Relaxed surfaces of YGeTe3 (P21/m)

Miller indices refer to the conventional cell with roughly a = 7.6 Å, b = 4.1 Å, c = 10.7 Å, beta = 92.7°. A slab's termination, or an adsorbate's site, needn't be the most stable one. Unless it was free, the lattice is the bulk crystal's, which may come from another functional.

A (001) slab (2 Ge, 6 Te and 2 Y atoms), relaxed in r2SCAN:
10
Lattice="4.1001 0 0 0 7.5834 0 0 0 22.6433" pbc="T T F"
Te 1.025 3.557 7.731
Te 3.075 7.309 7.651
Ge 3.075 4.948 8.933
Y 1.025 0.968 9.535
Te 1.025 5.957 11.173
Te 3.075 2.221 11.47
Y 3.075 7.21 13.109
Ge 1.025 3.23 13.71
Te 3.075 4.622 14.913
Te 1.025 0.869 14.992

A (102) slab (6 Ge, 18 Te and 6 Y atoms), relaxed in r2SCAN:
30
Lattice="4.1001 0 0 0 19.0315 0 0 0 30.5665" pbc="T T F"
Te 2.629 5.942 8.218
Te 1.537 8.024 9.706
Te 0.843 2 9.846
Ge 0.833 18.237 9.971
Y 0.664 5.017 10.281
Te 3.458 10.921 11.833
Te 2.889 17.774 11.757
Ge 3.265 8.201 11.959
Y 2.902 1.76 12.173
Te 2.752 4.813 12.483
Te 1.043 14.234 13.883
Y 1.414 11.061 14.054
Te 1.432 7.985 14.189
Te 0.885 1.672 14.457
Ge 1.048 4.299 14.926
Ge 3.098 14.752 15.633
Te 2.935 17.379 16.102
Te 3.482 11.065 16.371
Y 3.464 7.99 16.506
Te 3.093 4.816 16.676
Te 0.701 14.238 18.076
Y 0.852 17.291 18.386
Ge 1.215 10.85 18.601
Te 1.408 8.13 18.727
Te 0.839 1.277 18.802
Y 2.714 14.034 20.278
Ge 2.883 0.814 20.588
Te 2.893 17.051 20.714
Te 3.587 11.027 20.853
Te 0.579 13.108 22.341
